Relaxed surfaces of Cu3N6La2Ba10O6 (Immm)

Miller indices refer to the conventional cell with roughly a = 4.0 Å, b = 12.0 Å, c = 23.8 Å. A slab's termination, or an adsorbate's site, needn't be the most stable one. Unless it was free, the lattice is the bulk crystal's, which may come from another functional.

A (001) slab with Ba12O10 beyond the crystal's formula (32 Ba, 6 Cu, 4 La, 12 N and 22 O atoms), relaxed in r2SCAN:
76
Lattice="3.9255 0 0 0 23.8622 0 0 0 30.9063" pbc="T T F"
Ba 1.963 9.415 7.973
Ba 1.963 14.448 7.973
Ba 1.963 5.708 8.239
O 0 7.785 8.165
O 0 16.077 8.165
Ba 1.963 18.154 8.239
Ba 1.963 1.898 8.281
Ba 1.963 21.964 8.281
O 0 0 8.428
O 0 3.931 8.35
O 0 19.931 8.35
O 1.963 9.856 10.455
O 1.963 14.007 10.455
Ba 0 11.931 10.734
O 1.963 1.936 10.875
Ba 0 7.947 10.895
Ba 0 15.915 10.895
O 1.963 21.926 10.875
Ba 0 3.896 11.017
O 1.963 5.893 10.974
O 1.963 17.969 10.974
Ba 0 19.966 11.017
Ba 0 0 11.077
N 0 11.931 13.229
La 1.963 5.981 13.462
N 0 7.668 13.514
Ba 1.963 9.953 13.485
Ba 1.963 13.909 13.485
N 0 16.194 13.514
La 1.963 17.881 13.462
Ba 1.963 2.016 13.687
N 0 4.218 13.686
N 0 19.644 13.686
Ba 1.963 21.846 13.687
N 0 0 13.962
Cu 0 11.931 15.141
Cu 0 7.671 15.381
Cu 0 16.191 15.381
Cu 0 4.26 15.526
Cu 0 19.602 15.526
Cu 0 0 15.766
N 0 11.931 16.944
N 0 7.713 17.22
Ba 1.963 9.915 17.219
Ba 1.963 13.947 17.219
N 0 16.149 17.22
Ba 1.963 1.978 17.421
N 0 4.263 17.392
La 1.963 5.95 17.445
La 1.963 17.912 17.445
N 0 19.599 17.392
Ba 1.963 21.885 17.421
N 0 0 17.677
Ba 0 11.931 19.83
O 1.963 6.038 19.933
Ba 0 8.035 19.89
Ba 0 15.827 19.89
O 1.963 17.824 19.933
Ba 0 3.984 20.011
O 1.963 9.995 20.031
O 1.963 13.867 20.031
Ba 0 19.878 20.011
Ba 0 0 20.172
O 1.963 2.076 20.452
O 1.963 21.787 20.452
O 0 11.931 22.478
O 0 8 22.556
Ba 1.963 10.033 22.625
Ba 1.963 13.83 22.625
O 0 15.862 22.556
O 0 4.146 22.741
Ba 1.963 6.223 22.667
Ba 1.963 17.639 22.667
O 0 19.716 22.741
Ba 1.963 2.517 22.934
Ba 1.963 21.346 22.934

A (001) slab with Ba6O6 beyond the crystal's formula (16 Ba, 3 Cu, 2 La, 6 N and 12 O atoms, net moment 0.8 μB), relaxed in r2SCAN:
39
Lattice="3.9255 0 0 0 11.9311 0 0 0 30.9063" pbc="T T F"
Ba 1.963 1.976 8.129
Ba 1.963 5.966 8.137
Ba 1.963 9.955 8.129
O 0 0 8.232
O 0 4.035 8.253
O 0 7.896 8.253
O 1.963 1.996 10.731
O 1.963 9.935 10.731
Ba 0 0 10.864
Ba 0 3.945 10.856
Ba 0 7.986 10.856
O 1.963 5.966 11
La 1.963 5.966 13.423
Ba 1.963 2.015 13.532
Ba 1.963 9.916 13.532
N 0 0 13.635
N 0 4.248 13.613
N 0 7.683 13.613
Cu 0 0 15.453
Cu 0 4.254 15.453
Cu 0 7.677 15.453
N 0 0 17.272
N 0 4.248 17.293
N 0 7.683 17.293
Ba 1.963 2.015 17.375
Ba 1.963 9.916 17.375
La 1.963 5.966 17.483
O 1.963 5.966 19.907
Ba 0 0 20.043
Ba 0 3.945 20.051
Ba 0 7.986 20.051
O 1.963 1.996 20.176
O 1.963 9.935 20.176
O 0 0 22.675
O 0 4.035 22.653
O 0 7.896 22.653
Ba 1.963 1.976 22.777
Ba 1.963 5.966 22.769
Ba 1.963 9.955 22.777

A (001) slab with Ba10O8 beyond the crystal's formula (30 Ba, 6 Cu, 4 La, 12 N and 20 O atoms, net moment 0.9 μB), relaxed in r2SCAN:
72
Lattice="3.9255 0 0 0 23.8622 0 0 0 30.9063" pbc="T T F"
Ba 1.963 1.582 8.118
Ba 1.963 10.349 8.118
O 0 0.001 8.206
O 0 11.931 8.206
Ba 1.963 14.086 8.166
Ba 1.963 17.897 8.231
Ba 1.963 21.707 8.166
O 0 15.953 8.275
O 0 19.84 8.275
O 1.963 2.045 10.601
O 1.963 9.886 10.601
O 1.963 13.923 10.711
O 1.963 21.87 10.711
Ba 0 4.062 10.953
Ba 0 7.869 10.953
Ba 0 11.963 10.966
Ba 0 15.882 10.955
O 1.963 17.897 10.97
Ba 0 19.912 10.955
Ba 0 23.83 10.966
O 1.963 5.966 11.306
La 1.963 17.897 13.462
Ba 1.963 1.993 13.557
N 0 4.193 13.582
La 1.963 5.966 13.572
N 0 7.738 13.582
Ba 1.963 9.938 13.557
N 0 11.946 13.602
Ba 1.963 13.947 13.6
N 0 16.183 13.601
N 0 19.611 13.601
Ba 1.963 21.846 13.6
N 0 23.847 13.602
Cu 0 -0.002 15.453
Cu 0 4.156 15.453
Cu 0 7.775 15.453
Cu 0 11.933 15.453
Cu 0 16.207 15.453
Cu 0 19.587 15.453
Ba 1.963 1.993 17.349
N 0 4.193 17.325
La 1.963 5.966 17.334
N 0 7.738 17.325
Ba 1.963 9.938 17.349
N 0 11.946 17.305
Ba 1.963 13.947 17.306
N 0 16.183 17.305
N 0 19.611 17.305
Ba 1.963 21.846 17.306
N 0 23.847 17.305
La 1.963 17.897 17.445
O 1.963 5.966 19.601
Ba 0 11.963 19.94
O 1.963 17.897 19.936
Ba 0 23.83 19.94
Ba 0 4.062 19.953
Ba 0 7.869 19.953
Ba 0 15.882 19.951
Ba 0 19.912 19.951
O 1.963 13.923 20.195
O 1.963 21.87 20.195
O 1.963 2.045 20.306
O 1.963 9.886 20.306
O 0 15.953 22.631
O 0 19.84 22.631
O 0 0.001 22.701
O 0 11.931 22.701
Ba 1.963 14.086 22.74
Ba 1.963 17.897 22.675
Ba 1.963 21.707 22.74
Ba 1.963 1.582 22.788
Ba 1.963 10.349 22.788

A (001) slab with Ba10Cu3La2N6O4 beyond the crystal's formula (40 Ba, 12 Cu, 8 La, 24 N and 22 O atoms, net moment 1.9 μB), relaxed in r2SCAN:
106
Lattice="3.9255 0 0 0 23.8622 0 0 0 36.8646" pbc="T T F"
Ba 0 16.345 7.891
Ba 0 11.483 7.972
Ba 0 20.117 8.021
Ba 0 0.064 8.131
Ba 0 3.902 8.08
Ba 0 7.808 8.062
O 1.963 9.814 8.142
O 1.963 2.04 8.232
O 1.963 17.974 8.182
O 1.963 21.914 8.2
O 1.963 5.91 8.324
N 0 11.955 10.42
N 0 16.16 10.372
La 1.963 17.951 10.54
La 1.963 5.941 10.62
N 0 7.691 10.63
Ba 1.963 13.941 10.633
N 0 19.634 10.565
N 0 4.228 10.71
N 0 0.011 10.755
Ba 1.963 2.031 10.773
Ba 1.963 9.886 10.754
Ba 1.963 21.873 10.753
Cu 0 11.976 12.321
Cu 0 16.147 12.282
Cu 0 19.626 12.441
Cu 0 7.68 12.502
Cu 0 0.012 12.588
Cu 0 4.245 12.565
N 0 11.932 14.138
N 0 16.17 14.105
N 0 7.692 14.341
Ba 1.963 13.958 14.324
N 0 19.616 14.277
N 0 0.01 14.425
Ba 1.963 2.024 14.443
N 0 4.248 14.413
Ba 1.963 9.917 14.375
La 1.963 17.895 14.405
Ba 1.963 21.85 14.408
La 1.963 5.964 14.531
O 1.963 17.843 16.753
O 1.963 5.997 16.913
Ba 0 11.94 16.948
O 1.963 9.995 17.033
O 1.963 13.913 16.971
Ba 0 15.897 17.008
Ba 0 19.892 17.036
Ba 0 23.854 17.032
Ba 0 3.962 17.103
Ba 0 7.97 17.068
O 1.963 21.831 17.078
O 1.963 1.998 17.156
O 0 15.899 19.708
O 0 7.901 19.832
Ba 1.963 9.927 19.797
Ba 1.963 13.935 19.761
Ba 1.963 17.904 19.833
O 0 19.928 19.787
Ba 1.963 21.867 19.828
Ba 1.963 1.999 19.856
O 0 3.984 19.894
Ba 1.963 5.957 19.916
O 0 11.9 19.952
O 0 0.054 20.112
La 0 11.932 22.333
Ba 0 15.873 22.421
N 1.963 17.886 22.439
La 0 0.002 22.46
Ba 0 3.939 22.541
Ba 0 7.979 22.49
N 1.963 10.205 22.524
N 1.963 13.649 22.452
Ba 0 19.909 22.456
N 1.963 22.142 22.587
N 1.963 5.965 22.726
N 1.963 1.727 22.759
Cu 1.963 13.652 24.3
Cu 1.963 17.884 24.277
Cu 1.963 10.216 24.363
Cu 1.963 22.132 24.424
Cu 1.963 5.92 24.543
Cu 1.963 1.75 24.583
Ba 0 8.011 26.11
Ba 0 15.866 26.092
N 1.963 17.885 26.11
Ba 0 19.886 26.112
Ba 0 3.956 26.231
N 1.963 10.206 26.234
La 0 11.955 26.244
N 1.963 13.668 26.154
N 1.963 22.125 26.3
La 0 23.808 26.324
N 1.963 5.942 26.445
N 1.963 1.736 26.492
O 0 11.987 28.541
O 0 15.856 28.632
O 0 8.083 28.722
Ba 1.963 17.833 28.734
O 0 19.845 28.665
O 0 23.785 28.683
Ba 1.963 10.088 28.803
Ba 1.963 13.994 28.785
Ba 1.963 21.642 28.844
Ba 1.963 6.413 28.893
Ba 1.963 1.552 28.973

A (001) slab (10 Ba, 3 Cu, 2 La, 6 N and 6 O atoms, net moment 0.9 μB), relaxed in r2SCAN:
27
Lattice="3.9255 0 0 0 11.9311 0 0 0 24.959" pbc="T T F"
Ba 0 0 8.022
Ba 0 3.936 7.987
Ba 0 7.995 7.987
O 1.963 2.029 8.122
O 1.963 9.902 8.122
O 1.963 5.966 8.238
La 1.963 5.966 10.519
N 0 4.232 10.626
N 0 7.699 10.626
N 0 0 10.657
Ba 1.963 2.028 10.652
Ba 1.963 9.903 10.652
Cu 0 0 12.48
Cu 0 4.239 12.48
Cu 0 7.692 12.48
N 0 0 14.302
Ba 1.963 2.028 14.307
N 0 4.232 14.333
N 0 7.699 14.333
Ba 1.963 9.903 14.307
La 1.963 5.966 14.44
O 1.963 5.966 16.721
O 1.963 2.029 16.837
O 1.963 9.902 16.837
Ba 0 0 16.937
Ba 0 3.936 16.972
Ba 0 7.995 16.972

A (001) slab with Ba4O2 beyond the crystal's formula (24 Ba, 6 Cu, 4 La, 12 N and 14 O atoms, net moment 2.3 μB), relaxed in r2SCAN:
60
Lattice="3.9255 0 0 0 23.8622 0 0 0 30.9063" pbc="T T F"
O 0 0 8.131
Ba 1.963 1.783 8.119
Ba 1.963 22.079 8.119
O 1.963 2.025 10.518
O 1.963 21.837 10.518
Ba 0 0 10.949
Ba 0 4.202 10.918
Ba 0 19.66 10.918
Ba 0 8.079 11.008
Ba 0 15.784 11.008
Ba 0 11.931 11.102
O 1.963 9.907 11.194
O 1.963 13.955 11.194
O 1.963 6.039 11.27
O 1.963 17.823 11.27
N 0 0 13.503
Ba 1.963 2.038 13.496
N 0 4.18 13.479
La 1.963 6 13.548
La 1.963 17.862 13.548
N 0 19.683 13.479
Ba 1.963 21.824 13.496
N 0 7.675 13.699
Ba 1.963 9.931 13.727
N 0 11.931 13.714
Ba 1.963 13.931 13.727
N 0 16.187 13.699
Cu 0 0 15.349
Cu 0 4.197 15.357
Cu 0 19.665 15.357
Cu 0 7.734 15.55
Cu 0 16.128 15.55
Cu 0 11.931 15.557
N 0 0 17.192
Ba 1.963 2 17.179
N 0 4.256 17.207
N 0 19.606 17.207
Ba 1.963 21.862 17.179
La 1.963 5.931 17.358
N 0 7.751 17.427
Ba 1.963 9.893 17.41
N 0 11.931 17.403
Ba 1.963 13.97 17.41
N 0 16.111 17.427
La 1.963 17.931 17.358
O 1.963 5.892 19.637
O 1.963 17.97 19.637
O 1.963 2.024 19.712
O 1.963 21.838 19.712
Ba 0 0 19.804
Ba 0 3.853 19.898
Ba 0 20.01 19.898
Ba 0 7.729 19.988
Ba 0 11.931 19.957
Ba 0 16.133 19.988
O 1.963 9.906 20.388
O 1.963 13.956 20.388
Ba 1.963 10.148 22.788
O 0 11.931 22.775
Ba 1.963 13.715 22.788

A (001) slab with Ba8O6 beyond the crystal's formula (28 Ba, 6 Cu, 4 La, 12 N and 18 O atoms, net moment 2 μB), relaxed in r2SCAN:
68
Lattice="3.9255 0 0 0 23.8622 0 0 0 30.9063" pbc="T T F"
Ba 1.963 9.534 8.085
Ba 1.963 2.081 8.239
O 0 7.893 8.233
Ba 1.963 22.261 8.212
O 0 0.008 8.302
O 0 3.994 8.319
Ba 1.963 5.831 8.278
O 1.963 9.903 10.525
O 1.963 21.874 10.67
O 1.963 1.966 10.772
Ba 0 12.135 10.915
Ba 0 3.929 11.019
O 1.963 5.947 10.951
Ba 0 8.018 10.957
Ba 0 15.88 10.973
Ba 0 19.736 10.957
Ba 0 0.022 11.067
O 1.963 14.028 11.143
O 1.963 17.9 11.278
N 0 11.853 13.431
La 1.963 5.981 13.465
Ba 1.963 9.966 13.482
N 0 19.707 13.542
Ba 1.963 21.828 13.547
N 0 4.228 13.634
N 0 7.643 13.569
N 0 16.181 13.631
La 1.963 17.867 13.553
Ba 1.963 2.031 13.691
Ba 1.963 13.931 13.68
N 0 0.019 13.758
Cu 0 11.866 15.32
Cu 0 7.65 15.423
Cu 0 19.673 15.412
Cu 0 4.281 15.484
Cu 0 16.121 15.494
Cu 0 0.065 15.586
N 0 11.912 17.149
Ba 1.963 9.9 17.216
Ba 1.963 21.862 17.226
N 0 4.288 17.337
N 0 7.703 17.272
N 0 19.612 17.275
Ba 1.963 1.966 17.425
La 1.963 5.95 17.441
Ba 1.963 13.965 17.36
N 0 16.086 17.364
La 1.963 17.926 17.353
N 0 0.078 17.476
O 1.963 17.893 19.629
Ba 0 11.909 19.839
O 1.963 21.766 19.764
Ba 0 3.914 19.95
Ba 0 8.002 19.887
Ba 0 16.057 19.95
Ba 0 19.913 19.934
O 1.963 5.984 19.955
Ba 0 23.658 19.992
O 1.963 9.965 20.134
O 1.963 13.919 20.236
O 1.963 2.029 20.381
Ba 1.963 6.1 22.629
O 0 7.937 22.588
O 0 11.923 22.605
O 0 4.038 22.673
Ba 1.963 9.85 22.667
Ba 1.963 13.532 22.695
Ba 1.963 2.397 22.822

A (001) slab with Ba6O4 beyond the crystal's formula (26 Ba, 6 Cu, 4 La, 12 N and 16 O atoms, net moment 2.1 μB), relaxed in r2SCAN:
64
Lattice="3.9255 0 0 0 23.8622 0 0 0 30.6031" pbc="T T F"
Ba 0 3.653 7.992
Ba 0 20.209 7.992
O 1.963 1.967 8.117
O 1.963 21.895 8.117
Ba 0 0 8.164
O 0 3.957 10.423
O 0 19.905 10.423
O 0 0 10.77
Ba 1.963 6.182 10.846
Ba 1.963 9.96 10.817
Ba 1.963 13.903 10.817
Ba 1.963 17.68 10.846
Ba 1.963 2.074 10.859
Ba 1.963 21.788 10.859
O 0 8.015 11.006
O 0 15.847 11.006
O 0 11.931 11.078
La 0 0 13.318
N 1.963 1.7 13.449
Ba 0 3.989 13.415
N 1.963 5.89 13.431
N 1.963 10.188 13.436
La 0 11.931 13.365
N 1.963 13.674 13.436
N 1.963 17.972 13.431
Ba 0 19.873 13.415
N 1.963 22.162 13.449
Ba 0 8.014 13.527
Ba 0 15.848 13.527
Cu 1.963 1.681 15.302
Cu 1.963 5.872 15.302
Cu 1.963 10.204 15.302
Cu 1.963 13.658 15.302
Cu 1.963 17.991 15.302
Cu 1.963 22.182 15.302
Ba 0 8.014 17.076
Ba 0 15.848 17.076
N 1.963 1.7 17.154
Ba 0 3.989 17.188
N 1.963 5.89 17.172
N 1.963 10.188 17.167
La 0 11.931 17.238
N 1.963 13.674 17.167
N 1.963 17.972 17.172
Ba 0 19.873 17.188
N 1.963 22.162 17.154
La 0 0 17.285
O 0 11.931 19.525
O 0 8.015 19.597
O 0 15.847 19.597
Ba 1.963 2.074 19.744
Ba 1.963 21.788 19.744
O 0 0 19.833
Ba 1.963 6.182 19.757
Ba 1.963 9.96 19.786
Ba 1.963 13.903 19.786
Ba 1.963 17.68 19.757
O 0 3.957 20.18
O 0 19.905 20.18
Ba 0 0 22.439
O 1.963 1.967 22.486
O 1.963 21.895 22.486
Ba 0 3.653 22.611
Ba 0 20.209 22.611

A (001) slab with Ba10Cu3La2N6O4 beyond the crystal's formula (20 Ba, 6 Cu, 4 La, 12 N and 10 O atoms, net moment 1.6 μB), relaxed in r2SCAN:
52
Lattice="3.9255 0 0 0 11.9311 0 0 0 36.8646" pbc="T T F"
Ba 0 4.293 8.01
Ba 0 7.994 8.085
Ba 0 11.615 8.057
O 1.963 9.899 8.195
O 1.963 5.97 8.277
N 0 0.035 10.516
N 0 4.218 10.494
La 1.963 5.987 10.637
N 0 7.7 10.598
Ba 1.963 2.007 10.748
Ba 1.963 9.927 10.812
Cu 0 0.05 12.425
Cu 0 4.218 12.402
Cu 0 7.69 12.484
N 0 0.009 14.249
N 0 4.241 14.232
N 0 7.688 14.32
Ba 1.963 2.028 14.406
Ba 1.963 9.92 14.406
La 1.963 5.966 14.474
O 1.963 5.946 16.843
Ba 0 -0.001 16.977
O 1.963 1.986 17.08
Ba 0 3.969 17.058
Ba 0 7.964 17.054
O 1.963 9.958 17.063
Ba 1.963 1.996 19.807
O 0 3.98 19.784
O 0 7.938 19.801
Ba 1.963 9.933 19.811
Ba 1.963 5.967 19.888
O 0 0.02 20.021
La 0 0 22.39
Ba 0 3.938 22.458
Ba 0 7.977 22.459
N 1.963 10.209 22.545
N 1.963 1.724 22.633
N 1.963 5.956 22.616
Cu 1.963 5.916 24.44
Cu 1.963 10.207 24.381
Cu 1.963 1.748 24.463
Ba 0 3.958 26.116
Ba 0 7.969 26.052
La 0 11.909 26.228
N 1.963 5.931 26.349
N 1.963 10.196 26.266
N 1.963 1.747 26.37
O 0 11.927 28.588
O 0 7.998 28.669
Ba 1.963 6.281 28.807
Ba 1.963 9.903 28.78
Ba 1.963 1.672 28.855

A (001) slab with Ba14N2O8 beyond the crystal's formula (34 Ba, 6 Cu, 4 La, 14 N and 20 O atoms, net moment 1.6 μB), relaxed in r2SCAN:
78
Lattice="3.9255 0 0 0 23.8622 0 0 0 35.9635" pbc="T T F"
Ba 1.963 1.751 7.852
Ba 1.963 22.111 7.852
N 0 0 8.079
O 1.963 2.051 10.429
O 1.963 21.811 10.429
Ba 0 0 10.703
Ba 0 3.951 10.725
Ba 0 7.619 10.654
Ba 0 16.243 10.654
Ba 0 19.911 10.725
O 1.963 6.053 10.816
O 1.963 17.81 10.816
O 0 8.019 13.146
O 0 15.843 13.146
O 0 3.93 13.268
O 0 19.932 13.268
Ba 1.963 1.994 13.51
Ba 1.963 5.968 13.525
Ba 1.963 10.038 13.495
Ba 1.963 13.824 13.495
Ba 1.963 17.894 13.525
Ba 1.963 21.869 13.51
O 0 0 13.631
O 0 11.931 13.846
La 0 0 16.036
N 1.963 1.736 16.118
Ba 0 3.965 16.139
N 1.963 5.967 16.132
Ba 0 7.972 16.102
N 1.963 10.163 16.112
La 0 11.931 16.111
N 1.963 13.699 16.112
Ba 0 15.89 16.102
N 1.963 17.895 16.132
Ba 0 19.897 16.139
N 1.963 22.126 16.118
Cu 1.963 1.729 17.982
Cu 1.963 5.978 17.982
Cu 1.963 10.128 17.982
Cu 1.963 13.734 17.982
Cu 1.963 17.884 17.982
Cu 1.963 22.134 17.982
N 1.963 1.736 19.846
Ba 0 3.965 19.824
N 1.963 5.967 19.832
N 1.963 17.895 19.832
Ba 0 19.897 19.824
N 1.963 22.126 19.846
La 0 0 19.928
Ba 0 7.972 19.861
N 1.963 10.163 19.852
La 0 11.931 19.852
N 1.963 13.699 19.852
Ba 0 15.89 19.861
O 0 11.931 22.117
O 0 0 22.333
Ba 1.963 5.968 22.438
Ba 1.963 17.894 22.438
Ba 1.963 1.994 22.454
Ba 1.963 10.038 22.468
Ba 1.963 13.824 22.468
Ba 1.963 21.869 22.454
O 0 3.93 22.696
O 0 19.932 22.696
O 0 8.019 22.817
O 0 15.843 22.817
O 1.963 6.053 25.148
O 1.963 17.81 25.148
Ba 0 3.951 25.239
Ba 0 19.911 25.239
Ba 0 0 25.26
Ba 0 7.619 25.309
Ba 0 16.243 25.309
O 1.963 2.051 25.535
O 1.963 21.811 25.535
N 0 0 27.885
Ba 1.963 1.751 28.112
Ba 1.963 22.111 28.112
